Relaxed structures from a DFT study of a free-standing (111) film of 2 cation layers cut from polar orthorhombic (Pca21) Hf0.5Zr0.5O2; polar axis c, Hf and Zr in alternate planes, with 1 × (F⁻ added on the positive face and O replaced by F on the negative face) per 45 Å² cell

They can include metastable forms, forms that only their symmetry keeps from distorting, and reference structures, such as a clean host or a free molecule. Many lattices were held, and may come from another functional. Learned potentials proposed many of the starting structures, and made any amorphous part.

A film (2 F, 4 Hf, 15 O and 4 Zr atoms), relaxed in r2SCAN+rVV10:
25
Lattice="7.1419 0 0 3.5415 6.3552 0 0 0 19.8" pbc="T T F"
F 6.411 4.573 6.982
O 0.984 0.098 7.736
O 8.821 5.821 7.835
O 3.656 2.541 7.965
Zr 3.498 4.942 8.482
O 6.935 2.483 8.605
Zr 1.85 1.634 8.651
Hf 7.214 4.634 8.731
Hf 5.198 1.37 8.772
O 3.398 0.254 9.368
O 9.023 3.735 9.439
O 5.194 4.457 9.589
O 6.504 0.038 9.96
O 1.626 1.462 10.674
O 4.629 2.036 10.666
O 7.28 4.667 11.04
Hf 8.769 3.317 11.5
Zr 5.351 3.802 11.513
Zr 3.507 0.4 11.573
Hf 7.051 0.305 11.828
O 3.326 4.387 11.837
O 6.946 2.432 12.239
O 5.319 5.812 12.342
O 5.194 0.115 12.563
F 2.762 2.023 12.818
